Relaxed crystal structures

FeRuO4 (Pnc2), relaxed in r2SCAN:
{"group": "Pnc2", "cell": {"a": 4.95, "b": 4.462, "c": 5.546}, "sites": [["Ru", "2a", 0, 0, 0.16], ["Fe", "2b", 0.5, 0, 0.8365], ["O", "4c", 0.1644, 0.2579, 0.3964], ["O", "4c", 0.3259, 0.7267, 0.6268]]}

FeRuO4 (P21212), relaxed in r2SCAN:
{"group": "P2_12_12", "cell": {"a": 4.929, "b": 4.488, "c": 5.555}, "sites": [["Ru", "2a", 0, 0, 0.8965], ["Fe", "2b", 0, 0.5, 0.4241], ["O", "4c", 0.1692, 0.2643, 0.1251], ["O", "4c", 0.3301, 0.7278, 0.3621]]}

FeOsO4 (P21212), relaxed in r2SCAN:
{"group": "P2_12_12", "cell": {"a": 4.953, "b": 4.517, "c": 5.599}, "sites": [["Os", "2a", 0, 0, 0.8952], ["Fe", "2b", 0, 0.5, 0.4284], ["O", "4c", 0.1713, 0.264, 0.1216], ["O", "4c", 0.3299, 0.7262, 0.3614]]}

CrOsO4 (P21212), relaxed in r2SCAN:
{"group": "P2_12_12", "cell": {"a": 4.989, "b": 4.434, "c": 5.522}, "sites": [["Os", "2a", 0, 0, 0.8848], ["Cr", "2b", 0, 0.5, 0.3996], ["O", "4c", 0.169, 0.2681, 0.1277], ["O", "4c", 0.3304, 0.7372, 0.3665]]}

FeOsO4 (P-421m), relaxed in r2SCAN:
{"group": "P-42_1m", "cell": {"a": 4.574, "c": 6.043}, "sites": [["Fe", "2c", 0, 0.5, 0.1184], ["Os", "2c", 0, 0.5, 0.6281], ["O", "4e", 0.2001, 0.7001, 0.3837], ["O", "4e", 0.1988, 0.6988, 0.8666]]}

FeOsO4 (Cmmm), relaxed in r2SCAN:
{"group": "Cmmm", "cell": {"a": 6.39, "b": 6.616, "c": 2.996}, "sites": [["Fe", "2a", 0, 0, 0], ["Os", "2c", 0.5, 0, 0.5], ["O", "4h", 0.2023, 0, 0.5], ["O", "4i", 0, 0.3051, 0]]}

FeOsO4 (P2/c), relaxed in r2SCAN:
{"group": "P2/c", "cell": {"a": 5.445, "b": 5.426, "c": 5.589, "beta": 120.4}, "sites": [["Os", "2e", 0, 0.1306, 0.25], ["Fe", "2f", 0.5, 0.6067, 0.25], ["O", "4g", 0.2018, 0.1189, 0.6591], ["O", "4g", 0.2862, 0.3741, 0.3316]]}
